Relaxed structures: In0.125Al0.875As/Al0.0625Ga0.9375As on GaAs(001)

Each layer is strained to the substrate's lattice, and an alloy is one quasirandom cell.

A superlattice of the two layers (Al22As48Ga22In4), relaxed in r2SCAN:
96
Lattice="7.9917 0 0 0 7.9917 0 0 0 34.2941" pbc="T T T"
Al 0.023 4.016 0.731
Al 3.973 4.015 0.74
In 0.026 7.977 0.734
Al 3.969 7.976 0.737
As 5.997 4.102 2.103
As 1.996 3.998 2.205
As 5.896 7.891 2.192
As 2.095 0.002 2.294
Al 2.011 2.017 3.667
In 5.982 2.022 3.653
Al 2.01 5.978 3.668
Al 5.981 5.976 3.661
As 3.998 5.98 5.101
As 7.989 5.992 5.08
As 0.093 1.999 5.165
As 3.901 2.006 5.186
Al 0.013 4.012 6.54
Al 3.986 4.011 6.542
Al 0.012 7.975 6.539
Al 3.985 7.973 6.542
As 5.984 3.996 7.937
As 2.01 4.007 7.956
As 1.998 7.981 7.974
As 5.994 7.991 7.956
Al 2.015 2.01 9.372
Al 5.978 2.009 9.372
Al 2.014 5.983 9.371
Al 5.976 5.982 9.37
As 0.002 2.09 10.747
As 0.009 5.898 10.726
As 3.995 1.995 10.831
As 3.983 5.996 10.811
Al 0.021 4.008 12.245
Al 3.982 4.008 12.243
In 0.024 7.979 12.259
Al 3.978 7.979 12.252
As 5.997 4.092 13.617
As 2.003 3.995 13.706
As 5.894 7.892 13.721
As 2.104 0.003 13.811
Al 2.018 2.023 15.18
In 5.98 2.024 15.18
Al 2.016 5.97 15.174
Al 5.979 5.964 15.175
As 0.002 5.988 16.578
As 3.996 5.968 16.616
As 0.101 1.998 16.672
As 3.901 2.017 16.709
Ga 0.019 4.014 18.046
Al 0.017 7.967 18.033
Ga 3.982 4.015 18.086
Ga 3.98 7.969 18.051
As 5.999 7.987 19.437
As 1.991 4.017 19.492
As 6.005 3.998 19.455
As 1.992 7.968 19.474
Ga 1.997 1.993 20.867
Ga 5.996 1.993 20.86
Ga 1.997 5.997 20.909
Ga 5.996 5.997 20.866
As 3.998 1.997 22.276
As 7.99 1.995 22.279
As 4.006 5.993 22.292
As 7.982 5.996 22.295
Ga 3.999 0.003 23.695
Ga 7.989 0.003 23.695
Ga 3.999 3.993 23.695
Ga 7.988 3.993 23.695
As 1.995 0.001 25.101
As 5.996 0.002 25.105
As 1.998 3.995 25.104
As 5.993 3.994 25.108
Ga 1.994 1.997 26.514
Ga 5.996 1.997 26.514
Ga 1.994 5.995 26.515
Ga 5.996 5.996 26.514
As 3.997 1.989 27.915
As 7.988 1.994 27.931
As 3.996 6.004 27.919
As 7.99 5.999 27.936
Ga 3.997 0.004 29.345
Ga 3.998 3.994 29.303
Ga 7.987 3.993 29.338
Al 7.986 0.004 29.352
As 2.018 3.987 30.716
As 5.97 3.995 30.735
As 1.998 0.012 30.753
As 5.989 0.004 30.771
Ga 2.017 5.979 32.121
Ga 2.018 2.015 32.164
Ga 5.968 2.016 32.173
Ga 5.967 5.98 32.165
As 0.002 2.095 33.537
As 0.018 5.899 33.499
As 3.989 2.002 33.632
As 3.967 5.993 33.593
